Relaxed point defects in SiGeSe4 (I-4)

Each is one defect in a periodic cell, named by the atoms that it adds and removes. Nearby atoms may have rearranged, and its site needn't be the most stable one. Unless it was free, the lattice is the bulk crystal's, which may come from another functional.

As in place of one Se atom (AsGe8Se31Si8, charge -1), loosely relaxed in r2SCAN:
48
Lattice="-11.4742 0 0 0 -11.4742 0 0 0 19.7372" pbc="T T T"
Se -2.538 -0.333 0.05
Se -11.002 -2.694 0.147
Si -10.17 -9.959 1.179
Si -0.912 -1.318 1.346
Se -8.876 -8.43 2.111
Se -2.326 -2.604 2.56
Se -11.279 -11.307 2.684
As -0.389 -6.302 2.845
Se -2.069 -7.699 3.825
Ge -1.081 -4.18 3.897
Ge -10.167 -7.732 4.245
Se -8.297 -6.084 4.619
Se -10.717 -2.982 4.776
Se -2.784 -4.424 5.584
Ge -1.918 -6.585 5.912
Ge -9.777 -4.853 5.89
Se -11.26 -6.413 7.004
Se -5.896 -5.852 7.237
Se -3.063 -8.105 7.373
Se -8.769 -3.477 7.592
Si -4.408 -6.818 8.655
Si -7.264 -4.746 8.682
Se -3.094 -5.359 9.815
Se -6.187 -3.098 9.865
Se -5.359 -8.434 9.983
Se -8.471 -6.167 10.004
Si -4.706 -4.332 11.066
Si -6.803 -7.159 11.195
Se -5.799 -11.47 12.051
Se -3.332 -2.912 12.196
Se -8.149 -8.491 12.46
Se -5.703 -5.715 12.592
Ge -4.702 -1.5 13.51
Ge -6.748 -9.988 13.637
Se -5.134 -8.744 14.816
Se -6.248 -2.771 14.756
Se -2.929 -0.563 14.771
Se -8.445 -10.934 14.993
Ge -4.146 -10.494 16.08
Ge -7.159 -1.072 16.146
Se -11.399 -0.157 17.06
Se -2.639 -9.11 17.252
Se -8.59 -2.505 17.369
Se -5.59 -0.085 17.625
Si -1.264 -10.445 18.493
Si -9.971 -1.132 18.567
Se -0.184 -8.793 19.606
Se -8.648 -11.139 19.66

As in place of one Se atom (AsGe8Se31Si8, charge +1), loosely relaxed in r2SCAN:
48
Lattice="-11.4742 0 0 0 -11.4742 0 0 0 19.7372" pbc="T T T"
Se -0.316 -8.805 0.207
Se -11.126 -2.721 0.162
Se -8.787 -11.166 0.381
Si -1.149 -1.436 1.294
Si -10.479 -10.135 1.513
As -0.636 -6.137 2.492
Se -2.569 -2.79 2.457
Se -0.241 -0.033 2.854
Se -9.152 -8.965 2.988
Se -2.016 -7.707 3.616
Ge -10.133 -6.961 3.721
Ge -1.144 -4.077 3.835
Se -8.175 -5.687 4.157
Se -10.739 -2.867 4.619
Ge -9.59 -4.623 5.715
Se -2.595 -4.475 5.69
Ge -1.87 -6.683 5.765
Se -10.851 -6.773 6.135
Se -5.806 -5.827 7.141
Se -2.87 -8.092 7.352
Se -8.757 -3.491 7.58
Si -4.322 -6.789 8.599
Si -7.183 -4.801 8.649
Se -3.065 -5.306 9.769
Se -6.19 -3.121 9.84
Se -5.247 -8.458 9.853
Se -8.388 -6.272 9.883
Si -6.717 -7.238 11.123
Si -4.695 -4.339 11.079
Se -5.714 -0.058 12.127
Se -8.064 -8.598 12.341
Se -3.336 -2.966 12.276
Se -5.676 -5.785 12.54
Ge -4.671 -1.542 13.639
Ge -6.688 -10.017 13.653
Se -5.095 -8.74 14.835
Se -6.221 -2.781 14.924
Se -2.9 -0.593 14.91
Se -8.418 -10.931 15.003
Ge -4.124 -10.466 16.143
Ge -7.14 -1.017 16.229
Se -11.289 -11.447 17.243
Se -2.607 -9.055 17.325
Se -8.528 -2.394 17.6
Se -5.619 -11.437 17.705
Si -1.318 -10.41 18.607
Si -9.984 -1.082 18.748
Se -2.685 -0.373 19.725

As in place of one Se atom (AsGe8Se31Si8, atomic moments summing to 0.6 μB), loosely relaxed in r2SCAN:
48
Lattice="-11.4742 0 0 0 -11.4742 0 0 0 19.7372" pbc="T T T"
Se -8.741 -11.049 0.08
Se -11.066 -2.634 0.133
Si -10.398 -9.952 1.215
Si -1.062 -1.295 1.242
Se -0.741 -6.006 1.86
Se -9.136 -8.461 2.387
Se -2.516 -2.557 2.465
Se -0.064 -11.288 2.676
Ge -10.698 -6.973 3.389
Ge -1.245 -4.306 3.424
Se -10.678 -3.373 4.238
As -9.223 -5.225 4.303
Se -2.865 -5.091 4.97
Se -0.3 -8.248 5.074
Ge -1.533 -6.592 6.246
Ge -9.522 -5.73 6.822
Se -2.989 -8.126 7.343
Se -5.738 -5.731 7.267
Se -8.626 -3.549 7.558
Se -0.237 -5.267 7.682
Si -4.322 -6.851 8.662
Si -7.107 -4.66 8.755
Se -5.344 -8.504 9.873
Se -3.034 -5.46 9.927
Se -8.379 -6.144 9.959
Se -6.054 -3.084 10.012
Si -6.763 -7.257 11.139
Si -4.645 -4.431 11.182
Se -5.732 -0.131 12.058
Se -8.14 -8.656 12.284
Se -3.282 -3.106 12.429
Se -5.715 -5.861 12.613
Ge -6.737 -10.076 13.557
Ge -4.681 -1.594 13.596
Se -5.156 -8.772 14.719
Se -2.933 -0.595 14.846
Se -8.456 -10.981 14.921
Se -6.246 -2.817 14.871
Ge -4.187 -10.478 16.047
Ge -7.17 -1.05 16.157
Se -11.365 -0.073 17.054
Se -2.663 -9.056 17.168
Se -8.573 -2.423 17.494
Se -5.655 -11.454 17.628
Si -1.324 -10.398 18.415
Si -9.998 -1.044 18.607
Se -0.27 -8.741 19.577
Se -2.636 -0.303 19.65
